Relaxed structures from a DFT study of the intrinsic stacking fault on (111) in a random zinc-blende GaAs0.75P0.25 alloy

They can include metastable forms and reference structures, such as a clean host or a free molecule. Learned potentials proposed many of the starting structures, and made any amorphous part.

The alloy (54 As, 72 Ga and 18 P atoms), relaxed in r2SCAN:
144
Lattice="11.9063 -6.8741 0 0 13.7482 0 0 -2.2914 19.4762" pbc="T T T"
Ga 9.914 -5.741 0.403
Ga 3.958 -2.286 0.395
Ga 7.956 -2.28 0.406
Ga 9.982 1.117 0.386
Ga 1.972 1.212 0.433
Ga 5.966 1.215 0.432
Ga 3.968 4.526 0.359
Ga 7.888 4.536 0.392
Ga 0.059 4.621 0.355
Ga 1.945 7.987 0.37
Ga 5.943 8.005 0.396
Ga 11.888 4.589 0.48
As 9.945 -5.748 2.844
As 3.949 -2.265 2.832
As 7.949 -2.265 2.848
P 1.991 1.139 2.813
P 5.945 1.169 2.818
As 9.919 1.165 2.842
As 3.964 4.548 2.808
As 0.015 4.585 2.813
As 7.942 4.56 2.843
As 1.968 8.033 2.816
As 5.952 8.023 2.837
P 11.9 4.6 2.853
Ga 7.951 -4.578 3.648
Ga 1.929 -1.115 3.594
Ga 5.946 -1.075 3.597
Ga 3.963 2.227 3.597
Ga 0.065 2.27 3.612
Ga 11.905 2.357 3.643
Ga 1.992 5.734 3.647
Ga 5.945 5.716 3.641
Ga 9.95 -1.13 3.696
Ga 7.879 2.263 3.676
Ga 9.957 5.693 3.674
Ga 3.956 9.176 3.654
As 5.978 -1.119 6.042
As 3.99 2.282 6.046
As 7.958 -4.59 6.082
As 11.904 -4.589 6.06
As 1.958 -1.151 6.051
P 9.928 -1.122 6.072
P 7.949 2.286 6.059
As 11.877 2.297 6.092
As 1.973 5.735 6.093
As 5.964 5.712 6.084
P 9.918 5.703 6.054
As 3.947 9.153 6.107
Ga 9.929 -3.366 6.847
Ga 7.993 0.037 6.838
Ga 9.866 3.465 6.848
Ga 11.846 -6.912 6.863
Ga 5.955 -3.429 6.86
Ga 3.963 -0.007 6.866
Ga 11.854 -0.017 6.91
Ga 2 3.429 6.881
Ga 6.013 3.397 6.866
Ga 7.995 6.832 6.86
Ga 3.972 6.852 6.962
Ga 1.956 10.315 6.95
As 11.904 -6.903 9.309
As 5.925 -3.445 9.298
As 9.938 -3.41 9.293
As 3.96 -0.016 9.301
As 7.965 0.01 9.288
As 9.932 3.432 9.311
As 1.997 3.475 9.324
As 5.958 3.455 9.323
As 7.933 6.848 9.31
P 0.014 6.891 9.288
P 3.94 6.872 9.334
P 1.964 10.288 9.328
Ga 9.921 -5.723 10.116
Ga 3.903 -2.329 10.105
Ga 7.926 -2.292 10.113
Ga 5.957 1.147 10.121
Ga 9.988 1.122 10.112
Ga 1.98 1.16 10.111
Ga 0.006 4.664 10.109
Ga 1.971 8.015 10.064
Ga 5.898 7.986 10.082
Ga 3.979 4.638 10.178
Ga 7.954 4.562 10.214
Ga 0.036 11.416 10.169
As 1.968 8.012 12.537
As 5.945 7.983 12.538
As 9.927 -5.752 12.566
As 3.936 -2.294 12.56
As 7.935 -2.29 12.567
As 1.986 1.15 12.562
As 5.955 1.179 12.573
As 9.941 1.173 12.577
As 0.023 4.603 12.569
P 4 4.582 12.579
P 7.943 4.568 12.603
P 11.886 4.573 12.567
Ga 5.935 -3.458 13.37
Ga 9.938 -3.442 13.388
Ga 0.013 -0.058 13.364
Ga 3.973 0.01 13.391
Ga 7.941 0.02 13.388
Ga 2.042 3.463 13.372
Ga 5.966 3.488 13.412
Ga 9.923 3.49 13.403
Ga 3.955 6.825 13.357
Ga 7.936 6.815 13.352
Ga 1.92 10.324 13.365
Ga 0 6.881 13.452
As 5.945 -3.436 15.823
As 9.941 -3.416 15.842
As 0.001 -0.026 15.825
As 7.956 0.04 15.841
P 11.9 0.007 15.838
As 1.996 3.445 15.839
P 5.974 3.43 15.815
P 9.917 3.431 15.803
As 7.934 6.835 15.807
As 3.949 6.853 15.813
As 1.95 10.3 15.82
As 3.979 0.025 15.85
Ga 9.917 -5.736 16.625
Ga 7.934 -2.27 16.64
Ga 9.983 1.186 16.601
Ga 4.036 4.548 16.615
Ga 7.943 4.511 16.594
Ga 11.841 4.545 16.636
Ga 1.93 7.989 16.623
Ga 5.946 8.005 16.625
Ga 3.95 -2.284 16.651
Ga 1.974 1.14 16.698
Ga 5.966 1.203 16.676
Ga 0.015 4.65 16.674
As 7.929 4.549 19.046
As 9.95 -5.723 19.065
As 3.967 -2.253 19.096
As 7.943 -2.268 19.08
As 9.928 1.142 19.058
P 1.989 1.154 19.076
P 5.94 1.151 19.063
As 3.962 4.549 19.053
P 0.012 4.581 19.053
As 1.955 8.013 19.071
As 5.958 8.019 19.066
As 0.005 11.456 19.085

The alloy (54 As, 72 Ga and 18 P atoms), relaxed in r2SCAN:
144
Lattice="11.9063 -6.8741 0 0 13.7482 0 1.9844 1.1457 19.4761" pbc="T T T"
Ga 7.957 -2.275 0.405
Ga 9.982 1.113 0.397
Ga 1.971 1.208 0.434
Ga 5.967 1.212 0.442
Ga 3.971 4.526 0.364
Ga 7.886 4.536 0.393
Ga 0.061 4.622 0.361
Ga 1.946 7.985 0.369
Ga 5.94 8.003 0.387
Ga 9.915 8.005 0.396
Ga 3.954 11.465 0.387
Ga 11.887 4.592 0.474
As 7.948 -2.265 2.847
As 11.921 -2.291 2.818
P 1.989 1.135 2.814
P 5.944 1.164 2.826
As 3.964 4.545 2.812
As 7.94 4.558 2.844
P 11.898 4.599 2.849
As 1.966 8.029 2.815
As 5.949 8.018 2.83
As 9.943 7.997 2.837
As 3.945 11.482 2.826
As 9.917 1.16 2.851
Ga 11.969 -4.608 3.61
Ga 5.942 -1.08 3.6
Ga 3.961 2.223 3.599
Ga 11.904 2.357 3.641
Ga 5.945 5.715 3.642
Ga 3.955 9.175 3.648
Ga 7.948 9.169 3.639
Ga 1.926 12.631 3.594
Ga 9.95 -1.134 3.703
Ga 7.879 2.263 3.681
Ga 1.993 5.732 3.651
Ga 9.956 5.691 3.671
As 5.976 -1.12 6.045
As 3.993 2.283 6.048
As 11.905 -4.587 6.059
P 9.931 -1.122 6.08
P 7.954 2.29 6.063
As 11.879 2.301 6.09
As 1.977 5.739 6.096
As 5.967 5.717 6.084
P 9.92 5.708 6.051
As 3.948 9.159 6.101
As 7.958 9.165 6.074
As 1.958 12.601 6.052
Ga 7.992 0.037 6.833
Ga 9.929 -3.369 6.851
Ga 3.962 -0.006 6.872
Ga 11.859 -0.013 6.913
Ga 2.001 3.428 6.879
Ga 6.014 3.401 6.866
Ga 9.871 3.472 6.851
Ga 7.997 6.841 6.854
Ga 11.846 6.839 6.865
Ga 1.957 10.319 6.946
Ga 5.955 10.317 6.864
Ga 3.977 6.86 6.96
As 9.936 -3.42 9.298
As 3.955 -0.021 9.309
As 7.961 0.005 9.279
P 11.925 0.019 9.29
As 9.937 3.441 9.315
As 1.995 3.47 9.32
As 5.957 3.456 9.32
As 11.902 6.844 9.313
P 3.943 6.88 9.333
As 7.933 6.856 9.303
P 1.964 10.291 9.323
As 5.922 10.295 9.306
Ga 7.924 -2.296 10.107
Ga 11.911 -2.214 10.1
Ga 5.956 1.145 10.115
Ga 9.981 1.123 10.094
Ga 1.974 1.158 10.121
Ga 1.977 8.024 10.064
Ga 5.903 7.979 10.102
Ga 9.92 8.014 10.136
Ga 3.899 11.412 10.112
Ga 11.955 4.546 10.182
Ga 3.973 4.645 10.161
Ga 7.953 4.577 10.199
As 1.983 8.028 12.539
As 7.933 -2.293 12.559
As 11.929 -2.276 12.557
As 1.977 1.147 12.574
As 5.956 1.182 12.565
As 9.931 1.178 12.55
P 3.994 4.595 12.556
P 7.941 4.589 12.585
P 11.904 4.578 12.586
As 5.952 7.97 12.567
As 9.924 7.979 12.593
As 3.928 11.441 12.57
Ga 9.936 -3.449 13.375
Ga 3.976 0.003 13.375
Ga 7.943 0.018 13.376
Ga 11.908 0.019 13.39
Ga 2.053 3.47 13.36
Ga 5.963 3.509 13.358
Ga 9.916 3.501 13.35
Ga 3.949 6.82 13.377
Ga 7.937 6.807 13.428
Ga 11.919 6.815 13.421
Ga 1.922 10.318 13.433
Ga 5.936 10.286 13.372
As 9.926 -3.473 15.823
As 3.952 -0.014 15.826
As 7.936 0.008 15.828
As 11.92 0.026 15.843
As 1.995 3.429 15.823
As 5.959 3.476 15.83
As 9.935 3.485 15.817
P 7.956 6.844 15.824
P 11.906 6.843 15.814
As 3.96 6.87 15.842
P 1.965 10.314 15.827
As 5.939 10.29 15.823
Ga 7.935 -2.301 16.632
Ga 11.908 -2.291 16.632
Ga 1.927 1.11 16.613
Ga 5.943 1.166 16.646
Ga 9.92 1.179 16.637
Ga 11.961 4.609 16.616
Ga 9.929 7.938 16.584
Ga 6.013 7.973 16.599
Ga 3.909 11.42 16.616
Ga 3.96 4.578 16.717
Ga 7.948 4.629 16.687
Ga 1.99 8.086 16.677
As 5.943 7.983 19.042
As 9.913 7.985 19.038
As 7.943 -2.288 19.07
As 11.937 -2.282 19.07
As 1.991 1.148 19.069
As 5.955 1.192 19.093
As 9.929 1.176 19.079
P 3.977 4.59 19.089
P 7.925 4.582 19.071
As 11.91 4.573 19.069
P 1.995 8.019 19.056
As 3.935 11.448 19.065

The alloy (54 As, 72 Ga and 18 P atoms), relaxed in r2SCAN:
144
Lattice="11.9063 -6.8741 0 0 13.7482 0 -1.9844 1.1457 19.4762" pbc="T T T"
Ga 3.956 -2.283 0.392
Ga 7.954 -2.275 0.405
Ga 9.981 1.114 0.394
Ga 1.971 1.208 0.433
Ga 5.966 1.211 0.438
Ga 3.971 4.527 0.362
Ga 7.89 4.535 0.392
Ga 0.061 4.624 0.352
Ga 1.946 7.985 0.371
Ga 5.943 8.005 0.393
Ga 9.916 8.004 0.395
Ga -0.021 11.464 0.48
As 3.949 -2.266 2.83
As 7.951 -2.265 2.847
P 1.992 1.135 2.814
P 5.946 1.163 2.822
As 9.92 1.161 2.849
As 3.967 4.546 2.81
As 0.018 4.584 2.811
As 7.945 4.557 2.843
As 1.97 8.029 2.817
As 5.954 8.019 2.834
As 9.948 7.996 2.837
P -0.006 11.472 2.854
Ga 7.953 -4.579 3.641
Ga 5.945 -1.08 3.601
Ga 3.964 2.224 3.597
Ga 0.066 2.268 3.608
Ga 1.994 5.732 3.649
Ga 5.948 5.713 3.64
Ga 0 9.23 3.643
Ga 1.928 12.631 3.597
Ga 9.953 -1.134 3.699
Ga 7.879 2.261 3.679
Ga 9.958 5.692 3.675
Ga 3.958 9.176 3.65
As 5.975 -1.12 6.046
As 3.991 2.285 6.047
As 7.956 -4.586 6.076
P 9.928 -1.12 6.075
As -0.004 2.288 6.057
P 7.946 2.289 6.061
As 1.972 5.74 6.094
As 5.963 5.715 6.083
P 9.916 5.709 6.054
As -0.032 9.175 6.092
As 3.945 9.159 6.103
As 1.954 12.599 6.055
Ga 9.927 -3.366 6.846
Ga 7.991 0.038 6.834
Ga 9.863 3.47 6.845
Ga 5.955 -3.432 6.865
Ga 3.96 -0.004 6.867
Ga 1.999 3.431 6.876
Ga 6.012 3.402 6.872
Ga 7.992 6.838 6.857
Ga -0.052 6.861 6.914
Ga -0.063 13.715 6.866
Ga 3.974 6.859 6.957
Ga 1.954 10.316 6.951
As 9.935 -3.416 9.292
As 3.96 -0.018 9.302
As 7.965 0.007 9.282
As 9.931 3.438 9.306
As 1.999 3.473 9.317
As 5.96 3.46 9.33
P 0.016 6.893 9.293
P 3.943 6.877 9.329
As 7.929 6.853 9.308
P 1.965 10.285 9.33
As 5.927 10.293 9.306
As -0.003 13.72 9.314
Ga 7.927 -2.293 10.113
Ga 5.959 1.146 10.116
Ga 9.983 1.127 10.102
Ga 1.98 1.162 10.114
Ga 0.005 4.658 10.098
Ga 1.98 8.012 10.072
Ga 5.898 7.976 10.106
Ga 9.915 8.021 10.124
Ga 3.905 11.415 10.101
Ga 3.973 4.649 10.17
Ga 7.961 4.575 10.215
Ga 0.037 11.414 10.17
As 1.988 8.006 12.549
As 7.938 -2.29 12.567
As 1.983 1.156 12.565
As 5.959 1.179 12.566
As 9.934 1.18 12.562
As 0.02 4.596 12.554
P 3.99 4.599 12.568
P 7.952 4.584 12.605
As 5.945 7.968 12.573
As 9.916 7.991 12.576
P -0.02 11.445 12.568
As 3.939 11.448 12.553
Ga 9.94 -3.447 13.388
Ga 3.973 0.006 13.371
Ga 7.948 0.021 13.386
Ga 2.045 3.477 13.368
Ga 5.96 3.507 13.353
Ga 9.921 3.488 13.407
Ga 3.96 6.815 13.428
Ga 7.939 6.815 13.421
Ga -0.006 6.881 13.402
Ga 1.921 10.322 13.364
Ga 5.939 10.286 13.367
Ga 0.008 13.691 13.357
As 9.923 -3.453 15.842
As 3.969 0.003 15.823
As 7.955 0.026 15.84
As 2.001 3.468 15.836
As 5.967 3.487 15.818
P 9.915 3.453 15.81
P 3.98 6.845 15.824
P 7.931 6.849 15.813
As 1.96 10.294 15.818
As 5.948 10.272 15.818
As -0.018 13.726 15.814
As -0.002 6.879 15.858
Ga 7.929 -2.292 16.634
Ga 1.974 1.157 16.643
Ga 5.952 1.177 16.632
Ga 7.997 4.612 16.607
Ga 5.953 7.938 16.586
Ga 2.047 7.982 16.608
Ga 9.864 7.975 16.616
Ga -0.059 11.424 16.631
Ga 3.96 11.445 16.629
Ga 9.93 1.224 16.67
Ga -0.005 4.576 16.707
Ga 3.982 4.63 16.693
As 1.977 7.987 19.048
As 5.943 7.984 19.04
As 9.929 -5.731 19.072
As 3.971 -2.29 19.069
As 7.964 -2.282 19.07
P 9.931 1.15 19.051
As 1.983 1.188 19.091
As 5.959 1.175 19.075
P 0.009 4.589 19.082
P 3.957 4.583 19.074
As 7.944 4.573 19.062
As -0.034 11.449 19.076

The alloy (54 As, 72 Ga and 18 P atoms), relaxed in r2SCAN:
144
Lattice="11.9063 -6.8741 0 0 13.7482 0 1.9844 1.1457 19.4759" pbc="T T T"
Ga 7.962 -2.276 0.403
Ga 9.973 1.108 0.414
Ga 1.987 1.218 0.44
Ga 5.975 1.215 0.434
Ga 3.974 4.527 0.372
Ga 7.877 4.533 0.405
Ga 0.066 4.62 0.362
Ga 1.932 7.983 0.368
Ga 5.933 8.001 0.388
Ga 9.919 8.004 0.401
Ga 3.961 11.469 0.402
Ga 11.881 4.59 0.465
As 7.952 -2.263 2.846
As 11.926 -2.293 2.82
P 1.997 1.14 2.819
P 5.95 1.165 2.821
As 3.968 4.547 2.817
P 11.895 4.599 2.844
As 1.963 8.031 2.816
As 5.947 8.019 2.832
As 9.948 7.998 2.842
As 3.951 11.486 2.837
As 9.917 1.159 2.863
As 7.937 4.558 2.853
Ga 11.974 -4.608 3.617
Ga 5.949 -1.077 3.604
Ga 3.969 2.225 3.603
Ga 11.904 2.359 3.646
Ga 5.944 5.718 3.649
Ga 7.949 9.169 3.638
Ga 1.925 12.632 3.591
Ga 9.953 -1.137 3.705
Ga 7.878 2.263 3.687
Ga 1.994 5.733 3.652
Ga 9.956 5.692 3.674
Ga 3.952 9.176 3.652
As 5.978 -1.121 6.049
As 1.954 12.599 6.049
As 11.905 -4.591 6.066
P 9.928 -1.126 6.081
As 3.993 2.282 6.051
P 7.947 2.288 6.069
As 11.873 2.3 6.095
As 1.973 5.737 6.096
As 5.961 5.715 6.09
P 9.915 5.706 6.054
As 3.942 9.157 6.106
As 7.955 9.161 6.074
Ga 7.993 0.036 6.841
Ga 9.927 -3.371 6.853
Ga 3.961 -0.008 6.868
Ga 11.855 -0.015 6.913
Ga 2.002 3.429 6.882
Ga 6.012 3.401 6.875
Ga 9.864 3.471 6.853
Ga 7.993 6.838 6.858
Ga 11.844 6.835 6.869
Ga 5.954 10.314 6.865
Ga 3.971 6.858 6.964
Ga 1.952 10.319 6.951
As 9.939 -3.418 9.301
As 3.96 -0.018 9.304
As 7.969 0.009 9.29
P 11.925 0.018 9.29
As 9.93 3.44 9.316
As 2.005 3.476 9.325
As 5.96 3.459 9.331
As 11.906 6.84 9.317
P 3.941 6.879 9.336
As 7.931 6.855 9.309
P 1.963 10.294 9.33
As 5.927 10.295 9.306
Ga 7.927 -2.294 10.107
Ga 11.917 -2.215 10.097
Ga 5.959 1.145 10.111
Ga 9.991 1.128 10.101
Ga 1.979 1.162 10.106
Ga 1.975 8.024 10.06
Ga 5.898 7.979 10.099
Ga 9.921 8.015 10.121
Ga 3.906 11.415 10.099
Ga 11.941 4.538 10.181
Ga 7.953 4.578 10.21
Ga 3.981 4.65 10.174
As 7.936 -2.287 12.547
As 11.934 -2.273 12.542
As 1.985 1.145 12.543
As 5.954 1.175 12.548
As 9.943 1.18 12.549
As 1.97 8.019 12.521
As 3.938 11.45 12.541
P 4.001 4.601 12.561
P 7.936 4.592 12.587
P 11.881 4.566 12.573
As 5.943 7.968 12.551
As 9.919 7.977 12.561
Ga 11.9 -4.583 13.348
Ga 3.964 2.356 13.341
Ga 7.946 2.351 13.342
Ga 1.917 12.577 13.347
Ga 5.934 -1.132 13.363
Ga 9.936 -1.125 13.366
Ga 11.923 2.337 13.416
Ga 2.055 5.718 13.361
Ga 5.965 5.662 13.417
Ga 9.911 5.658 13.398
Ga 3.96 9.149 13.356
Ga 7.928 9.148 13.351
As 11.899 -4.601 15.801
As 5.946 -1.141 15.817
As 9.935 -1.127 15.813
As 3.979 2.327 15.806
As 7.959 2.333 15.802
P 11.909 2.312 15.813
As 2.018 5.747 15.826
P 5.973 5.702 15.823
P 9.905 5.688 15.804
As 3.947 9.145 15.811
As 7.934 9.13 15.8
As 1.942 12.587 15.799
Ga 7.944 -2.304 16.624
Ga 11.922 -2.3 16.621
Ga 1.995 1.144 16.625
Ga 5.972 1.17 16.631
Ga 9.971 1.193 16.603
Ga 11.844 4.554 16.608
Ga 5.939 7.949 16.59
Ga 9.923 7.935 16.59
Ga 3.947 11.452 16.627
Ga 4.03 4.616 16.686
Ga 7.941 4.631 16.655
Ga 1.925 8.057 16.662
As 5.928 7.981 19.044
As 7.945 -2.29 19.074
As 11.942 -2.285 19.07
As 2.008 1.154 19.084
As 5.963 1.191 19.092
As 9.935 1.173 19.064
P 3.989 4.597 19.078
P 7.922 4.585 19.059
As 11.89 4.563 19.073
P 1.977 8.013 19.055
As 9.912 7.982 19.052
As 3.941 11.454 19.081

The alloy (54 As, 72 Ga and 18 P atoms), relaxed in r2SCAN:
144
Lattice="11.9063 -6.8741 0 0 13.7482 0 -1.9844 1.1457 19.4759" pbc="T T T"
Ga 7.957 -2.279 0.409
Ga 9.984 1.115 0.386
Ga 1.981 1.204 0.437
Ga 5.976 1.21 0.446
Ga 3.972 4.531 0.353
Ga 7.887 4.538 0.411
Ga 0.067 4.619 0.363
Ga 1.934 7.993 0.391
Ga 5.927 8.008 0.391
Ga 9.92 7.998 0.394
Ga 3.952 11.465 0.393
Ga -0.022 11.463 0.482
As 3.946 -2.266 2.832
As 7.949 -2.265 2.849
P 1.994 1.136 2.817
P 5.948 1.163 2.828
As 9.919 1.162 2.844
As 3.967 4.549 2.804
As 0.018 4.581 2.82
As 1.963 8.035 2.832
As 5.945 8.021 2.834
As 9.95 7.995 2.838
As 7.941 4.559 2.857
P -0.008 11.472 2.855
Ga 7.951 -4.582 3.638
Ga 5.945 -1.08 3.604
Ga 3.966 2.227 3.597
Ga 0.068 2.266 3.615
Ga 5.944 5.717 3.646
Ga 1.927 12.631 3.598
Ga 9.952 -1.133 3.699
Ga 7.882 2.261 3.684
Ga 1.995 5.732 3.65
Ga 9.958 5.692 3.679
Ga -0.007 9.233 3.652
Ga 3.955 9.178 3.659
As 5.979 -1.122 6.049
As 3.995 2.283 6.047
As 7.959 -4.589 6.074
P 9.931 -1.123 6.075
As 0.002 2.283 6.064
P 7.952 2.286 6.066
As 1.977 5.736 6.096
As 5.965 5.716 6.087
P 9.92 5.706 6.058
As -0.032 9.174 6.099
As 3.948 9.159 6.112
As 1.958 12.598 6.054
Ga 9.93 -3.369 6.847
Ga 7.995 0.035 6.839
Ga 5.959 -3.433 6.869
Ga 3.963 -0.005 6.869
Ga 2.004 3.429 6.883
Ga 6.014 3.401 6.87
Ga 9.865 3.47 6.857
Ga 7.996 6.837 6.859
Ga -0.049 6.858 6.912
Ga -0.059 13.709 6.871
Ga 3.974 6.858 6.964
Ga 1.954 10.318 6.953
As 9.935 -3.417 9.294
As 3.955 -0.014 9.305
As 7.964 0.007 9.288
As 9.926 3.439 9.32
As 1.999 3.475 9.325
As 5.956 3.459 9.327
P 0.016 6.891 9.289
P 3.937 6.88 9.337
As 7.93 6.853 9.309
P 1.96 10.292 9.332
As 5.926 10.298 9.31
As -0.005 13.714 9.319
Ga 7.929 -2.293 10.113
Ga 5.957 1.147 10.11
Ga 9.987 1.123 10.098
Ga 1.974 1.163 10.112
Ga 0.004 4.658 10.096
Ga 1.971 8.022 10.066
Ga 5.898 7.98 10.093
Ga 9.919 8.019 10.119
Ga 3.902 11.418 10.098
Ga 3.977 4.65 10.169
Ga 7.949 4.575 10.212
Ga 0.034 11.412 10.181
As 1.982 1.146 12.55
As 5.957 1.175 12.547
As 9.943 1.172 12.546
As 0.023 4.601 12.541
As 1.968 8.016 12.53
As 5.948 7.969 12.543
As 3.937 11.454 12.538
As 7.946 -2.287 12.556
P 3.998 4.6 12.556
P 7.936 4.589 12.589
As 9.923 7.985 12.558
P -0.022 11.442 12.571
Ga 7.952 2.344 13.344
Ga 3.965 2.356 13.337
Ga 3.966 9.15 13.343
Ga 5.938 -1.134 13.354
Ga 9.944 -1.124 13.389
Ga -0.006 2.298 13.359
Ga 2.049 5.706 13.363
Ga 5.959 5.665 13.407
Ga 9.915 5.666 13.382
Ga 7.931 9.146 13.357
Ga 0.004 9.212 13.414
Ga 1.918 12.578 13.357
As 5.952 -1.144 15.805
As 9.945 -1.128 15.844
As -0.01 2.285 15.816
As 3.978 2.328 15.801
As 7.967 2.323 15.805
As 2.006 5.729 15.829
P 5.965 5.707 15.809
P 9.91 5.702 15.781
As 3.956 9.147 15.792
As 7.936 9.125 15.809
P -0.018 9.189 15.809
As 1.942 12.59 15.813
Ga 7.944 -2.307 16.627
Ga 1.992 1.157 16.632
Ga 5.968 1.165 16.616
Ga 7.944 4.641 16.595
Ga 5.938 7.947 16.596
Ga 9.93 7.936 16.603
Ga 1.921 8.058 16.592
Ga -0.077 11.433 16.602
Ga 3.957 11.449 16.617
Ga 9.97 1.188 16.66
Ga 0.014 4.57 16.696
Ga 4.032 4.616 16.685
As 1.949 7.999 19.046
As 9.941 -5.737 19.07
As 3.971 -2.287 19.068
As 7.97 -2.288 19.075
P 9.939 1.14 19.055
As 1.996 1.188 19.093
As 5.964 1.169 19.072
P 0.013 4.585 19.084
P 3.966 4.581 19.078
As 7.934 4.581 19.063
As 5.934 7.986 19.056
As -0.039 11.451 19.066

The alloy (54 As, 72 Ga and 18 P atoms), relaxed in r2SCAN:
144
Lattice="11.9063 -6.8741 0 0 13.7482 0 0 -2.2914 19.4763" pbc="T T T"
Ga 9.915 -5.742 0.416
Ga 3.955 -2.288 0.391
Ga 7.957 -2.296 0.395
Ga 9.982 1.107 0.396
Ga 1.973 1.208 0.434
Ga 5.97 1.205 0.448
Ga 3.972 4.529 0.357
Ga 7.886 4.547 0.383
Ga 0.062 4.605 0.362
Ga 1.941 7.993 0.371
Ga 5.938 8.014 0.416
Ga 11.883 4.596 0.485
As 3.95 -2.269 2.83
As 7.95 -2.272 2.84
P 1.992 1.136 2.816
P 5.947 1.162 2.829
As 3.965 4.548 2.807
As 0.015 4.575 2.819
As 7.94 4.563 2.838
As 1.966 8.035 2.819
As 9.948 -5.751 2.853
As 9.918 1.16 2.85
P 11.898 4.601 2.857
As 5.949 8.022 2.852
Ga 1.93 -1.117 3.595
Ga 5.948 -1.083 3.601
Ga 3.964 2.226 3.597
Ga 0.068 2.265 3.622
Ga 11.903 2.358 3.647
Ga 1.992 5.733 3.645
Ga 5.945 5.714 3.646
Ga 7.952 -4.579 3.652
Ga 9.95 -1.137 3.697
Ga 7.88 2.266 3.678
Ga 9.955 5.691 3.679
Ga 3.952 9.178 3.661
As 5.978 -1.119 6.046
As 3.993 2.286 6.047
As 7.957 -4.585 6.084
As 1.957 -1.146 6.052
P 9.929 -1.122 6.075
As 0 2.287 6.07
P 7.95 2.292 6.061
As 11.875 2.303 6.095
As 1.974 5.74 6.092
As 5.964 5.717 6.088
P 9.916 5.708 6.058
As 3.945 9.161 6.113
Ga 7.994 0.039 6.835
Ga 11.846 -6.912 6.87
Ga 5.955 -3.429 6.869
Ga 9.928 -3.367 6.853
Ga 3.963 -0.004 6.867
Ga 11.855 -0.014 6.911
Ga 2.004 3.432 6.882
Ga 6.013 3.402 6.871
Ga 9.865 3.471 6.854
Ga 7.995 6.838 6.864
Ga 3.972 6.857 6.963
Ga 1.954 10.321 6.953
As 11.904 -6.91 9.318
As 5.925 -3.451 9.31
As 9.935 -3.42 9.299
As 3.957 -0.019 9.303
As 7.966 0.005 9.284
As 9.931 3.435 9.317
As 2.002 3.472 9.325
As 5.958 3.456 9.328
P 0.018 6.888 9.289
P 3.94 6.873 9.337
As 7.932 6.85 9.314
P 1.962 10.291 9.33
Ga 9.922 -5.731 10.125
Ga 3.903 -2.332 10.103
Ga 7.927 -2.293 10.111
Ga 5.957 1.143 10.106
Ga 9.987 1.122 10.099
Ga 1.976 1.16 10.11
Ga 0.006 4.654 10.094
Ga 1.975 8.022 10.06
Ga 5.898 7.98 10.092
Ga 3.979 4.643 10.176
Ga 7.954 4.57 10.211
Ga 0.037 11.411 10.179
As 3.938 -2.291 12.546
As 1.984 1.145 12.549
As 5.953 1.173 12.543
As 9.94 1.175 12.548
As 0.023 4.597 12.537
As 1.972 8.022 12.521
As 5.946 7.977 12.54
As 9.926 -5.763 12.566
As 7.94 -2.283 12.554
P 3.996 4.594 12.565
P 7.94 4.586 12.587
P 11.888 4.572 12.569
Ga 7.941 2.341 13.346
Ga 7.931 -4.598 13.353
Ga 1.92 -1.166 13.362
Ga 5.937 -1.128 13.365
Ga 9.942 -1.128 13.378
Ga 0.002 2.296 13.368
Ga 3.965 2.343 13.352
Ga 2.042 5.714 13.35
Ga 5.964 5.671 13.39
Ga 9.917 5.663 13.386
Ga 0.009 9.216 13.401
Ga 3.965 9.155 13.354
As 7.936 -4.614 15.804
As 1.947 -1.156 15.821
As 5.949 -1.138 15.82
As 9.942 -1.133 15.83
As 0.002 2.281 15.828
As 3.979 2.305 15.821
As 7.95 2.316 15.809
P 11.896 2.319 15.792
As 1.996 5.744 15.81
P 5.973 5.719 15.784
P 9.915 5.695 15.786
As 3.953 9.154 15.809
Ga 9.927 -5.811 16.59
Ga 3.958 -2.291 16.641
Ga 7.941 -2.3 16.633
Ga 9.977 1.192 16.609
Ga 4.03 4.624 16.607
Ga 7.937 4.637 16.583
Ga 11.843 4.551 16.608
Ga 5.942 7.953 16.592
Ga 1.915 8.065 16.605
Ga 1.989 1.142 16.687
Ga 5.97 1.154 16.685
Ga 0.014 4.577 16.685
As 9.955 -5.738 19.049
As 7.923 4.575 19.048
As 3.971 -2.252 19.098
As 7.945 -2.277 19.084
P 1.999 1.149 19.078
P 5.942 1.137 19.077
As 9.927 1.137 19.072
P 0.014 4.565 19.07
As 3.961 4.563 19.056
As 1.943 8.024 19.067
As 5.952 8.012 19.052
As 0.002 11.46 19.074
